Relaxed structures from a DFT study of the reaction O-H* + O-Hf(NEtMe)3* → (O)2Hf(NEtMe)2* + HNEtMe (later ligand exchange; following O-H* + Hf(NEtMe)4 → O-Hf(NEtMe)3* + HNEtMe; the grafted Hf is bonded to one O of the surface) on Si(100)-(2×1), with one OH and one H on each dimer, and every OH on the same side of the row

They can include metastable forms and reference structures, such as a clean host or a free molecule. Learned potentials proposed many of the starting structures, and made any amorphous part.

A slab (C9H47HfN3O4Si56), relaxed in r2SCAN+rVV10 with the first 32 atoms held:
120
Lattice="10.8715 0 0 0 10.8715 0 0 0 27.5" pbc="T T F"
H 0.806 0.806 6.005
H 6.239 0.804 6
H 1.912 1.912 6.005
H 7.35 1.914 6
H 3.524 3.524 6.005
H 8.957 3.522 6
H 4.63 4.63 6.005
H 10.068 4.632 6
H 0.804 6.239 6
H 6.242 6.242 6.005
H 7.348 7.348 6.005
H 1.914 7.35 6
H 3.522 8.957 6
H 8.959 8.959 6.005
H 4.632 10.068 6
H 10.066 10.066 6.005
Si 0 0 6.928
Si 5.436 0 6.928
Si 2.718 2.718 6.928
Si 8.154 2.718 6.928
Si 0 5.436 6.928
Si 5.436 5.436 6.928
Si 2.718 8.154 6.928
Si 8.154 8.154 6.928
Si 4.077 1.359 8.287
Si 9.513 1.359 8.287
Si 1.359 4.077 8.287
Si 6.795 4.077 8.287
Si 4.077 6.795 8.287
Si 9.513 6.795 8.287
Si 1.359 9.513 8.287
Si 6.795 9.513 8.287
Si 8.131 0.022 9.643
Si 5.457 2.697 9.643
Si 10.847 2.742 9.645
Si 8.177 5.412 9.643
Si 2.696 5.458 9.643
Si 0.023 8.13 9.641
Si 5.415 8.176 9.644
Si 2.736 10.855 9.646
Si 1.351 1.363 10.93
Si 4.075 4.077 10.922
Si 6.798 6.793 10.92
Si 9.512 9.507 10.917
Si 6.795 1.361 11.077
Si 9.511 4.075 11.084
Si 1.358 6.793 11.077
Si 4.079 9.518 11.075
Si 2.721 2.719 12.246
Si 5.45 5.424 12.239
Si 8.168 8.138 12.241
Si 10.867 10.859 12.242
Si 8.156 2.708 12.483
Si 0.005 5.431 12.479
Si 2.724 8.155 12.465
Si 5.444 10.87 12.475
Si 9.574 1.269 13.733
Si 4.013 1.427 13.723
Si 1.428 4.008 13.737
Si 6.73 4.138 13.735
Si 4.154 6.726 13.706
Si 9.456 6.856 13.737
Si 6.88 9.438 13.714
Si 1.298 9.577 13.717
Si 2.219 0.501 14.925
Si 0.495 2.206 14.943
Si 4.912 3.236 14.932
Si 3.216 4.955 14.944
Si 7.651 5.939 14.94
Si 5.938 7.653 14.934
Si 10.383 8.658 14.937
Si 8.65 10.347 14.981
H 2.598 0.119 16.319
H 5.23 2.89 16.35
H 8.002 5.57 16.349
H 10.766 8.305 16.339
O 0.029 2.602 16.454
O 2.775 5.402 16.489
O 5.432 8.053 16.475
O 8.106 10.616 16.518
H 3.319 6.094 16.88
H 5.99 8.698 16.923
H 8.53 0.403 17.121
H 0.312 5.396 17.235
H 7.867 3.157 17.259
H 6.801 1.768 17.429
H 9.858 6.444 17.73
C 7.492 2.417 17.979
C 10.646 5.777 18.111
H 0.811 0.274 18.333
Hf 10.337 2.728 18.317
H 1.184 7.392 18.372
N 8.587 1.643 18.569
H 2.468 0.756 18.663
H 6.912 2.965 18.736
N 10.03 4.655 18.811
H 2.993 3.827 18.976
C 0.752 6.581 18.962
H 7.268 0.098 19.068
C 1.461 0.728 19.093
H 9.571 10.033 19.242
H 8.253 5.67 19.349
H 1.566 5.942 19.313
C 8.071 0.686 19.539
N 0.971 2.044 19.47
H 3.775 2.344 19.532
C 3.158 3.188 19.847
C 9.044 5.052 19.798
H 0.264 7.026 19.831
H 1.472 0.039 19.95
C 9.142 10.619 20.058
H 8.565 4.171 20.238
H 7.6 1.222 20.379
C 1.822 2.729 20.43
H 9.947 0.304 20.542
H 3.727 3.752 20.59
H 9.486 5.623 20.625
H 1.277 3.601 20.802
H 8.719 9.924 20.785
H 2.004 2.074 21.296

A slab (C9H47HfN3O4Si56), relaxed in r2SCAN+rVV10 with the first 32 atoms held:
120
Lattice="10.8715 0 0 0 10.8715 0 0 0 27.5" pbc="T T F"
H 0.806 0.806 6.005
H 6.239 0.804 6
H 1.912 1.912 6.005
H 7.35 1.914 6
H 3.524 3.524 6.005
H 8.957 3.522 6
H 4.63 4.63 6.005
H 10.068 4.632 6
H 0.804 6.239 6
H 6.242 6.242 6.005
H 7.348 7.348 6.005
H 1.914 7.35 6
H 3.522 8.957 6
H 8.959 8.959 6.005
H 4.632 10.068 6
H 10.066 10.066 6.005
Si 0 0 6.928
Si 5.436 0 6.928
Si 2.718 2.718 6.928
Si 8.154 2.718 6.928
Si 0 5.436 6.928
Si 5.436 5.436 6.928
Si 2.718 8.154 6.928
Si 8.154 8.154 6.928
Si 4.077 1.359 8.287
Si 9.513 1.359 8.287
Si 1.359 4.077 8.287
Si 6.795 4.077 8.287
Si 4.077 6.795 8.287
Si 9.513 6.795 8.287
Si 1.359 9.513 8.287
Si 6.795 9.513 8.287
Si 8.131 0.022 9.643
Si 5.456 2.698 9.642
Si 10.848 2.741 9.645
Si 8.177 5.412 9.643
Si 2.696 5.459 9.644
Si 0.024 8.129 9.639
Si 5.414 8.176 9.644
Si 2.736 10.854 9.646
Si 1.352 1.36 10.93
Si 4.076 4.079 10.924
Si 6.797 6.792 10.92
Si 9.513 9.506 10.914
Si 6.793 1.363 11.075
Si 9.513 4.078 11.083
Si 1.36 6.796 11.079
Si 4.077 9.516 11.077
Si 2.723 2.717 12.244
Si 5.449 5.427 12.244
Si 8.169 8.138 12.236
Si 10.87 10.853 12.242
Si 5.443 -0.001 12.472
Si 8.155 2.712 12.477
Si 0.006 5.436 12.479
Si 2.723 8.154 12.476
Si 9.571 1.269 13.718
Si 4.015 1.427 13.723
Si 1.431 4.01 13.731
Si 6.734 4.14 13.737
Si 4.156 6.726 13.719
Si 9.455 6.862 13.736
Si 6.881 9.438 13.704
Si 1.295 9.577 13.731
Si 2.216 0.511 14.928
Si 0.487 2.209 14.923
Si 4.923 3.228 14.935
Si 3.221 4.944 14.947
Si 7.655 5.942 14.943
Si 5.944 7.661 14.94
Si 10.372 8.663 14.949
Si 8.638 10.36 14.977
H 2.588 0.152 16.332
H 5.257 2.873 16.347
O 10.863 2.603 16.429
H 8.017 5.577 16.35
H 10.745 8.291 16.351
O 2.761 5.371 16.492
O 5.451 8.083 16.478
O 8.05 10.651 16.491
H 3.296 6.058 16.902
H 5.998 8.753 16.903
H 8.477 0.379 17.15
H 7.806 3.014 17.291
H 0.227 5.439 17.335
H 6.702 1.727 17.729
C 7.498 2.368 18.123
H 9.884 6.339 18.243
Hf 10.454 2.567 18.328
C 10.767 5.688 18.347
H 0.193 10.749 18.312
H 1.29 7.332 18.456
H 1.939 10.687 18.505
N 8.639 1.599 18.623
H 3.285 2.891 18.591
H 3.7 1.198 18.876
H 7.062 3.011 18.902
H 7.863 9.768 18.925
C 1.013 0.125 19.003
N 10.386 4.455 19.021
C 1.01 6.457 19.048
H 6.446 10.804 19.128
H 1.89 5.821 19.163
N 0.991 1.54 19.343
C 3.409 2.13 19.365
C 7.39 10.499 19.583
C 8.31 0.823 19.819
H 0.875 10.365 19.893
H 4.231 2.433 20.019
H 0.705 6.809 20.036
C 2.114 1.968 20.16
H 8.844 5.298 20.208
H 9.245 0.469 20.265
C 9.728 4.651 20.301
H 7.16 10.014 20.534
H 7.838 1.487 20.563
H 1.856 2.927 20.62
H 9.384 3.69 20.706
H 2.268 1.252 20.981
H 10.392 5.091 21.055

A slab (C9H47HfN3O4Si56), relaxed in r2SCAN+rVV10 with the first 32 atoms held:
120
Lattice="10.8715 0 0 0 10.8715 0 0 0 27.5" pbc="T T F"
H 0.806 0.806 6.006
H 6.239 0.804 6
H 1.912 1.912 6.006
H 7.35 1.914 6
H 3.524 3.524 6.006
H 8.957 3.522 6
H 4.63 4.63 6.006
H 10.068 4.632 6
H 0.804 6.239 6
H 6.242 6.242 6.006
H 7.348 7.348 6.006
H 1.914 7.35 6
H 3.522 8.957 6
H 8.959 8.959 6.006
H 4.632 10.068 6
H 10.066 10.066 6.006
Si 0 0 6.928
Si 5.436 0 6.928
Si 2.718 2.718 6.928
Si 8.154 2.718 6.928
Si 0 5.436 6.928
Si 5.436 5.436 6.928
Si 2.718 8.154 6.928
Si 8.154 8.154 6.928
Si 4.077 1.359 8.287
Si 9.513 1.359 8.287
Si 1.359 4.077 8.287
Si 6.795 4.077 8.287
Si 4.077 6.795 8.287
Si 9.513 6.795 8.287
Si 1.359 9.513 8.287
Si 6.795 9.513 8.287
Si 8.13 0.02 9.645
Si 5.464 2.691 9.643
Si 10.852 2.74 9.644
Si 8.176 5.412 9.642
Si 2.694 5.458 9.641
Si 0.017 8.139 9.648
Si 5.413 8.181 9.642
Si 2.736 10.85 9.646
Si 1.353 1.356 10.93
Si 4.079 4.074 10.91
Si 6.796 6.8 10.914
Si 9.505 9.517 10.936
Si 6.797 1.35 11.085
Si 9.513 4.073 11.076
Si 1.362 6.801 11.074
Si 4.079 9.518 11.08
Si 2.747 2.696 12.233
Si 5.437 5.436 12.221
Si 10.86 0.008 12.262
Si 8.155 8.139 12.252
Si 8.166 2.703 12.477
Si 0.007 5.436 12.463
Si 2.724 8.157 12.475
Si 5.445 10.857 12.491
Si 4.022 1.418 13.748
Si 1.443 3.998 13.681
Si 6.731 4.145 13.685
Si 4.155 6.724 13.717
Si 9.459 6.855 13.73
Si 6.861 9.415 13.746
Si 1.291 9.584 13.722
Si 9.572 1.288 13.777
Si 2.203 0.507 14.939
Si 0.513 2.247 14.948
Si 4.949 3.245 14.917
Si 3.212 4.929 14.919
Si 7.663 5.91 14.917
Si 10.376 8.657 14.938
Si 5.937 7.609 14.986
Si 8.634 10.35 14.99
H 2.538 0.108 16.337
H 5.365 2.95 16.323
H 8.027 5.473 16.3
H 10.774 8.28 16.332
O 0.109 2.765 16.479
O 2.675 5.296 16.459
O 5.404 7.901 16.526
O 8.163 10.681 16.519
H 0.636 3.506 16.797
H 3.214 5.939 16.932
H 6.055 8.164 17.228
H 5.12 10.508 17.158
H 4.503 1.287 17.265
C 4.822 0.427 17.865
H 8.985 8.298 17.923
H 8.062 6.803 18.022
H 0.419 10.628 18.075
H 9.65 1.607 18.344
H 3.941 0.045 18.4
Hf 7.511 10.494 18.367
C 8.267 7.746 18.543
H 1.191 1.263 18.573
N 5.902 0.773 18.777
N 7.042 8.52 18.757
C 0.507 0.476 18.894
H 4.27 8.625 18.932
H 5.159 2.7 19.093
C 10.012 1.065 19.226
H 5.932 6.803 19.213
H 8.768 7.507 19.491
N 9.015 0.074 19.615
C 6.134 7.798 19.64
C 5.506 1.833 19.68
H 0.952 10.838 19.751
C 4.822 8.523 19.868
H 10.112 1.815 20.027
H 7.481 2.63 20.05
H 4.634 1.505 20.27
H 4.991 9.524 20.273
C 6.621 2.262 20.613
H 6.635 7.615 20.605
H 4.202 7.967 20.572
H 10.186 9.755 20.936
C 9.254 10.333 20.905
H 6.959 1.429 21.232
H 8.438 9.65 21.158
H 6.275 3.062 21.271
H 9.31 0.221 21.698

A slab (C9H47HfN3O4Si56), relaxed in r2SCAN+rVV10 with the first 32 atoms held:
120
Lattice="10.8715 0 0 0 10.8715 0 0 0 27.5" pbc="T T F"
H 0.806 0.806 6.005
H 6.239 0.804 6
H 1.912 1.912 6.005
H 7.35 1.914 6
H 3.524 3.524 6.005
H 8.957 3.522 6
H 4.63 4.63 6.005
H 10.068 4.632 6
H 0.804 6.239 6
H 6.242 6.242 6.005
H 7.348 7.348 6.005
H 1.914 7.35 6
H 3.522 8.957 6
H 8.959 8.959 6.005
H 4.632 10.068 6
H 10.066 10.066 6.005
Si 0 0 6.928
Si 5.436 0 6.928
Si 2.718 2.718 6.928
Si 8.154 2.718 6.928
Si 0 5.436 6.928
Si 5.436 5.436 6.928
Si 2.718 8.154 6.928
Si 8.154 8.154 6.928
Si 4.077 1.359 8.287
Si 9.513 1.359 8.287
Si 1.359 4.077 8.287
Si 6.795 4.077 8.287
Si 4.077 6.795 8.287
Si 9.513 6.795 8.287
Si 1.359 9.513 8.287
Si 6.795 9.513 8.287
Si 8.134 0.023 9.643
Si 5.457 2.696 9.644
Si 10.847 2.739 9.645
Si 8.181 5.407 9.641
Si 2.696 5.459 9.643
Si 0.023 8.132 9.643
Si 5.412 8.176 9.641
Si 2.732 10.858 9.647
Si 1.346 1.362 10.938
Si 4.073 4.076 10.922
Si 6.798 6.79 10.908
Si 9.517 9.515 10.923
Si 6.801 1.363 11.078
Si 9.513 4.07 11.086
Si 1.358 6.792 11.078
Si 4.075 9.519 11.071
Si 2.713 2.724 12.249
Si 5.458 5.421 12.23
Si 8.164 8.137 12.224
Si 10.867 10.863 12.267
Si 8.164 2.704 12.493
Si 0.006 5.427 12.479
Si 2.72 8.157 12.464
Si 5.444 10.87 12.464
Si 4.015 1.427 13.708
Si 6.734 4.138 13.736
Si 4.161 6.727 13.685
Si 9.448 6.857 13.716
Si 6.876 9.433 13.695
Si 1.299 9.57 13.738
Si 9.576 1.274 13.77
Si 1.426 4.011 13.753
Si 2.237 0.499 14.928
Si 4.91 3.233 14.918
Si 3.229 4.965 14.931
Si 7.654 5.945 14.933
Si 5.936 7.654 14.922
Si 10.369 8.643 14.936
Si 0.517 2.202 14.975
Si 8.629 10.334 14.985
H 2.635 0.158 16.329
H 5.214 2.874 16.333
H 8.025 5.594 16.341
H 10.731 8.237 16.329
O 0.118 2.563 16.521
O 2.835 5.446 16.478
O 5.418 8.056 16.458
O 8.045 10.576 16.509
H 3.382 6.162 16.819
H 8.074 2.939 16.911
H 5.969 8.709 16.904
H 8.422 0.385 17.128
H 6.762 1.912 17.449
H 10.683 10.556 17.486
H 10.531 5.91 17.705
C 7.605 2.515 17.81
H 1.371 9.887 17.952
H 6.347 4.238 18.135
H 1.544 4.438 18.33
H 1.033 6.846 18.295
Hf 10.556 2.193 18.395
C 0.442 10.314 18.354
N 8.575 1.62 18.459
C 0.265 6.128 18.588
C 7.088 3.652 18.683
H 10.787 9.522 18.907
H 7.902 4.319 18.971
H 7.124 0.21 19.073
C 0.903 4.849 19.119
N 0.687 0.618 19.176
H 10.497 6.605 19.335
C 7.97 0.778 19.484
N 10.813 3.832 19.531
H 6.609 3.277 19.59
H 8.706 0.064 19.858
H 2.54 10.809 19.861
H 1.568 5.083 19.965
C 1.591 0.324 20.267
H 7.597 1.353 20.341
H 2.302 2.344 20.569
H 9.496 5.042 20.687
C 10.116 4.139 20.761
H 1.174 10.379 20.879
H 9.451 3.316 21.039
C 1.868 1.526 21.148
H 0.949 1.895 21.608
H 10.825 4.291 21.588
H 2.565 1.259 21.944

A slab (C6H38HfN2O4Si56), relaxed in r2SCAN+rVV10 with the first 32 atoms held:
107
Lattice="10.8715 0 0 0 10.8715 0 0 0 27.5" pbc="T T F"
H 0.806 0.806 6.005
H 6.239 0.804 6
H 1.912 1.912 6.005
H 7.35 1.914 6
H 3.524 3.524 6.005
H 8.957 3.522 6
H 4.63 4.63 6.005
H 10.068 4.632 6
H 0.804 6.239 6
H 6.242 6.242 6.005
H 7.348 7.348 6.005
H 1.914 7.35 6
H 3.522 8.957 6
H 8.959 8.959 6.005
H 4.632 10.068 6
H 10.066 10.066 6.005
Si 0 0 6.928
Si 5.436 0 6.928
Si 2.718 2.718 6.928
Si 8.154 2.718 6.928
Si 0 5.436 6.928
Si 5.436 5.436 6.928
Si 2.718 8.154 6.928
Si 8.154 8.154 6.928
Si 4.077 1.359 8.287
Si 9.513 1.359 8.287
Si 1.359 4.077 8.287
Si 6.795 4.077 8.287
Si 4.077 6.795 8.287
Si 9.513 6.795 8.287
Si 1.359 9.513 8.287
Si 6.795 9.513 8.287
Si 8.13 0.022 9.642
Si 5.449 2.694 9.645
Si 10.85 2.742 9.643
Si 8.179 5.422 9.645
Si 2.694 5.457 9.644
Si 0.018 8.123 9.642
Si 5.413 8.178 9.643
Si 2.746 10.856 9.643
Si 1.37 1.37 10.92
Si 4.061 4.069 10.928
Si 6.8 6.808 10.925
Si 9.503 9.5 10.914
Si 6.789 1.356 11.075
Si 9.519 4.085 11.079
Si 1.354 6.786 11.081
Si 4.083 9.518 11.08
Si 5.459 5.411 12.216
Si 0.032 10.836 12.198
Si 2.699 2.73 12.28
Si 8.145 8.169 12.27
Si 8.16 2.712 12.453
Si 0.007 5.426 12.501
Si 2.722 8.148 12.459
Si 5.443 10.87 12.492
Si 9.607 1.261 13.632
Si 4.01 1.43 13.73
Si 6.736 4.131 13.719
Si 4.154 6.702 13.666
Si 9.444 6.866 13.727
Si 1.3 9.569 13.719
Si 1.411 4.007 13.812
Si 6.863 9.463 13.791
Si 2.223 0.491 14.933
Si 4.935 3.226 14.937
Si 7.646 5.937 14.925
Si 5.906 7.62 14.929
Si 10.37 8.659 14.932
Si 0.466 2.158 14.969
Si 3.24 4.962 14.967
Si 8.691 10.416 14.973
H 2.594 0.108 16.331
H 5.322 2.852 16.331
H 7.993 5.578 16.334
H 10.759 8.267 16.321
O 8.435 0.128 16.495
O 10.75 2.356 16.492
O 2.86 5.48 16.499
O 5.295 7.898 16.464
H 3.428 6.188 16.825
H 5.853 8.406 17.06
Hf 9.349 1.51 17.59
H 9.872 4.678 17.566
H 0.355 10.368 17.618
H 6.667 1.231 18.517
H 5.965 2.849 18.502
N 8.086 2.792 18.496
H 7.53 4.815 18.49
C 9.677 4.667 18.64
H 9.67 8.744 18.702
C 0.251 10.345 18.715
H 0.479 8.192 18.757
C 6.797 2.252 18.896
C 8.282 4.155 18.95
H 9.805 5.685 19.012
N 10.229 0.548 19.124
H 10.441 4.042 19.115
C 10.657 8.951 19.123
H 1.264 10.53 19.106
H 6.7 2.217 19.99
H 8.105 4.201 20.037
H 10.597 8.854 20.208
C 10.171 0.762 20.553
H 9.56 1.639 20.772
H 0.303 0.934 20.97
H 9.734 10.782 21.091

A slab (C6H38HfN2O4Si56), relaxed in r2SCAN+rVV10 with the first 32 atoms held:
107
Lattice="10.8715 0 0 0 10.8715 0 0 0 27.5" pbc="T T F"
H 0.806 0.806 6.005
H 6.239 0.804 6
H 1.912 1.912 6.005
H 7.35 1.914 6
H 3.524 3.524 6.005
H 8.957 3.522 6
H 4.63 4.63 6.005
H 10.068 4.632 6
H 0.804 6.239 6
H 6.242 6.242 6.005
H 7.348 7.348 6.005
H 1.914 7.35 6
H 3.522 8.957 6
H 8.959 8.959 6.005
H 4.632 10.068 6
H 10.066 10.066 6.005
Si 0 0 6.928
Si 5.436 0 6.928
Si 2.718 2.718 6.928
Si 8.154 2.718 6.928
Si 0 5.436 6.928
Si 5.436 5.436 6.928
Si 2.718 8.154 6.928
Si 8.154 8.154 6.928
Si 4.077 1.359 8.287
Si 9.513 1.359 8.287
Si 1.359 4.077 8.287
Si 6.795 4.077 8.287
Si 4.077 6.795 8.287
Si 9.513 6.795 8.287
Si 1.359 9.513 8.287
Si 6.795 9.513 8.287
Si 8.129 0.022 9.642
Si 5.448 2.694 9.646
Si 10.851 2.741 9.643
Si 8.18 5.421 9.644
Si 2.694 5.457 9.644
Si 0.019 8.123 9.642
Si 5.413 8.178 9.643
Si 2.746 10.856 9.643
Si 1.371 1.371 10.92
Si 4.06 4.069 10.931
Si 6.8 6.806 10.923
Si 9.505 9.501 10.914
Si 6.787 1.355 11.076
Si 9.519 4.083 11.077
Si 1.355 6.786 11.083
Si 4.083 9.519 11.08
Si 5.459 5.412 12.217
Si 0.034 10.837 12.198
Si 2.698 2.73 12.285
Si 8.145 8.167 12.265
Si 5.44 -0.001 12.494
Si 8.159 2.712 12.453
Si 0.008 5.423 12.498
Si 2.725 8.15 12.46
Si 9.608 1.262 13.632
Si 4.007 1.43 13.738
Si 6.736 4.132 13.719
Si 4.156 6.704 13.668
Si 9.444 6.862 13.72
Si 1.304 9.572 13.72
Si 1.408 4.006 13.817
Si 6.862 9.458 13.786
Si 2.214 0.498 14.943
Si 4.934 3.231 14.937
Si 7.651 5.934 14.925
Si 5.911 7.619 14.933
Si 10.375 8.651 14.923
Si 0.453 2.166 14.982
Si 3.239 4.964 14.966
Si 8.698 10.401 14.957
H 2.589 0.111 16.339
H 5.313 2.874 16.337
H 8.012 5.569 16.329
H 10.753 8.265 16.316
O 8.452 0.094 16.488
O 10.721 2.371 16.499
O 2.868 5.479 16.501
O 5.303 7.904 16.468
H 3.44 6.183 16.828
H 5.856 8.426 17.056
H 6.207 1.071 17.632
Hf 9.335 1.479 17.591
H 0.368 10.376 17.594
N 8.135 2.819 18.499
H 6.127 3.437 18.494
H 9.75 4.18 18.482
H 8.158 4.94 18.482
C 6.22 1.292 18.702
C 0.308 10.37 18.695
H 0.644 8.233 18.755
H 9.808 8.7 18.785
C 8.732 4.091 18.876
C 6.772 2.682 18.969
H 1.326 10.615 19.041
N 10.249 0.536 19.116
H 5.198 1.204 19.072
C 10.805 8.963 19.147
H 6.827 0.53 19.204
H 8.782 4.198 19.969
H 6.74 2.887 20.051
H 10.808 8.883 20.235
C 10.208 0.755 20.545
H 9.579 1.618 20.77
H 0.34 0.952 20.948
H 9.798 10.768 21.093

A slab (C6H38HfN2O4Si56), relaxed in r2SCAN+rVV10 with the first 32 atoms held:
107
Lattice="10.8715 0 0 0 10.8715 0 0 0 27.5" pbc="T T F"
H 0.806 0.806 6.005
H 6.239 0.804 6
H 1.912 1.912 6.005
H 7.35 1.914 6
H 3.524 3.524 6.005
H 8.957 3.522 6
H 4.63 4.63 6.005
H 10.068 4.632 6
H 0.804 6.239 6
H 6.242 6.242 6.005
H 7.348 7.348 6.005
H 1.914 7.35 6
H 3.522 8.957 6
H 8.959 8.959 6.005
H 4.632 10.068 6
H 10.066 10.066 6.005
Si 0 0 6.928
Si 5.436 0 6.928
Si 2.718 2.718 6.928
Si 8.154 2.718 6.928
Si 0 5.436 6.928
Si 5.436 5.436 6.928
Si 2.718 8.154 6.928
Si 8.154 8.154 6.928
Si 4.077 1.359 8.287
Si 9.513 1.359 8.287
Si 1.359 4.077 8.287
Si 6.795 4.077 8.287
Si 4.077 6.795 8.287
Si 9.513 6.795 8.287
Si 1.359 9.513 8.287
Si 6.795 9.513 8.287
Si 8.13 0.021 9.641
Si 5.449 2.694 9.645
Si 10.85 2.742 9.643
Si 8.179 5.422 9.646
Si 2.694 5.457 9.643
Si 0.018 8.123 9.642
Si 5.414 8.178 9.644
Si 2.747 10.855 9.643
Si 1.37 1.369 10.919
Si 4.062 4.07 10.927
Si 6.801 6.808 10.927
Si 9.503 9.5 10.914
Si 6.789 1.355 11.075
Si 9.519 4.085 11.079
Si 1.355 6.786 11.082
Si 4.083 9.518 11.081
Si 5.459 5.412 12.218
Si 0.032 10.834 12.198
Si 2.699 2.73 12.276
Si 8.146 8.169 12.273
Si 8.16 2.712 12.452
Si 0.008 5.427 12.5
Si 2.722 8.148 12.462
Si 5.444 10.869 12.492
Si 9.608 1.261 13.63
Si 4.01 1.431 13.725
Si 6.737 4.13 13.72
Si 4.154 6.702 13.671
Si 9.446 6.866 13.731
Si 1.299 9.568 13.721
Si 1.413 4.007 13.809
Si 6.863 9.462 13.794
Si 2.22 0.495 14.926
Si 4.936 3.224 14.934
Si 7.648 5.934 14.927
Si 5.909 7.617 14.934
Si 10.37 8.658 14.94
Si 0.464 2.164 14.967
Si 3.241 4.958 14.967
Si 8.693 10.415 14.972
H 2.601 0.113 16.32
H 5.318 2.85 16.329
H 7.996 5.574 16.336
H 10.749 8.277 16.336
O 8.444 0.126 16.494
O 10.746 2.37 16.489
O 2.862 5.463 16.503
O 5.304 7.892 16.472
H 3.421 6.176 16.833
H 5.879 8.371 17.075
Hf 9.354 1.508 17.588
H 9.845 4.626 17.633
H 0.417 10.448 17.581
H 6.608 1.183 18.469
N 8.038 2.733 18.501
H 5.918 2.805 18.493
H 7.492 4.76 18.523
C 9.636 4.592 18.704
H 2.55 10.127 18.729
C 0.42 10.493 18.683
H 2.107 0.969 18.803
C 6.743 2.191 18.876
C 8.232 4.086 18.983
H 0.159 9.475 19.016
N 10.269 0.566 19.112
H 9.771 5.599 19.1
C 1.832 10.839 19.141
H 10.386 3.948 19.175
H 6.636 2.131 19.968
H 8.038 4.114 20.067
H 1.914 10.806 20.229
C 10.068 0.617 20.543
H 9.22 1.263 20.776
H 9.857 10.49 20.953
H 0.069 1.013 21.079

A slab (C6H38HfN2O4Si56), relaxed in r2SCAN+rVV10 with the first 32 atoms held:
107
Lattice="10.8715 0 0 0 10.8715 0 0 0 27.5" pbc="T T F"
H 0.806 0.806 6.006
H 6.239 0.804 6
H 1.912 1.912 6.006
H 7.35 1.914 6
H 3.524 3.524 6.006
H 8.957 3.522 6
H 4.63 4.63 6.006
H 10.068 4.632 6
H 0.804 6.239 6
H 6.242 6.242 6.006
H 7.348 7.348 6.006
H 1.914 7.35 6
H 3.522 8.957 6
H 8.959 8.959 6.006
H 4.632 10.068 6
H 10.066 10.066 6.006
Si 0 0 6.928
Si 5.436 0 6.928
Si 2.718 2.718 6.928
Si 8.154 2.718 6.928
Si 0 5.436 6.928
Si 5.436 5.436 6.928
Si 2.718 8.154 6.928
Si 8.154 8.154 6.928
Si 4.077 1.359 8.287
Si 9.513 1.359 8.287
Si 1.359 4.077 8.287
Si 6.795 4.077 8.287
Si 4.077 6.795 8.287
Si 9.513 6.795 8.287
Si 1.359 9.513 8.287
Si 6.795 9.513 8.287
Si 8.13 0.022 9.643
Si 5.448 2.694 9.646
Si 10.85 2.741 9.643
Si 8.18 5.421 9.645
Si 2.694 5.457 9.644
Si 0.019 8.123 9.643
Si 5.414 8.179 9.643
Si 2.747 10.856 9.643
Si 1.371 1.371 10.92
Si 4.061 4.069 10.93
Si 6.801 6.807 10.924
Si 9.505 9.501 10.915
Si 6.788 1.355 11.076
Si 9.519 4.083 11.078
Si 1.355 6.786 11.082
Si 4.084 9.52 11.08
Si 5.46 5.412 12.215
Si 0.034 10.838 12.199
Si 2.698 2.73 12.283
Si 8.145 8.168 12.268
Si 5.442 -0.001 12.495
Si 8.16 2.711 12.453
Si 0.009 5.423 12.498
Si 2.725 8.15 12.459
Si 9.609 1.262 13.634
Si 4.008 1.431 13.735
Si 6.737 4.132 13.719
Si 4.157 6.705 13.666
Si 9.445 6.862 13.721
Si 1.306 9.571 13.718
Si 1.408 4.006 13.817
Si 6.864 9.46 13.791
Si 2.218 0.496 14.939
Si 4.933 3.232 14.934
Si 7.651 5.934 14.925
Si 5.911 7.617 14.932
Si 10.377 8.65 14.923
Si 0.457 2.163 14.981
Si 3.239 4.966 14.964
Si 8.703 10.402 14.963
H 2.596 0.11 16.335
H 5.311 2.873 16.334
H 8.009 5.568 16.33
H 10.756 8.263 16.315
O 8.467 0.094 16.496
O 10.731 2.365 16.5
O 2.87 5.483 16.499
O 5.299 7.897 16.467
H 3.438 6.193 16.821
H 5.856 8.407 17.062
H 6.23 1.099 17.632
Hf 9.359 1.468 17.605
H 0.398 10.361 17.587
H 6.183 3.495 18.431
H 8.274 4.931 18.45
N 8.168 2.813 18.516
H 9.833 4.111 18.53
C 6.198 1.354 18.694
H 0.643 8.205 18.736
C 0.34 10.349 18.687
H 9.816 8.7 18.767
C 6.787 2.731 18.945
C 8.797 4.071 18.886
H 5.156 1.313 19.013
H 1.361 10.578 19.033
N 10.294 0.524 19.118
C 10.816 8.945 19.131
H 6.753 0.589 19.249
H 6.727 2.965 20.02
H 8.813 4.204 19.977
H 10.818 8.859 20.219
C 10.277 0.744 20.547
H 9.652 1.606 20.782
H 0.417 0.942 20.932
H 9.878 10.757 21.101
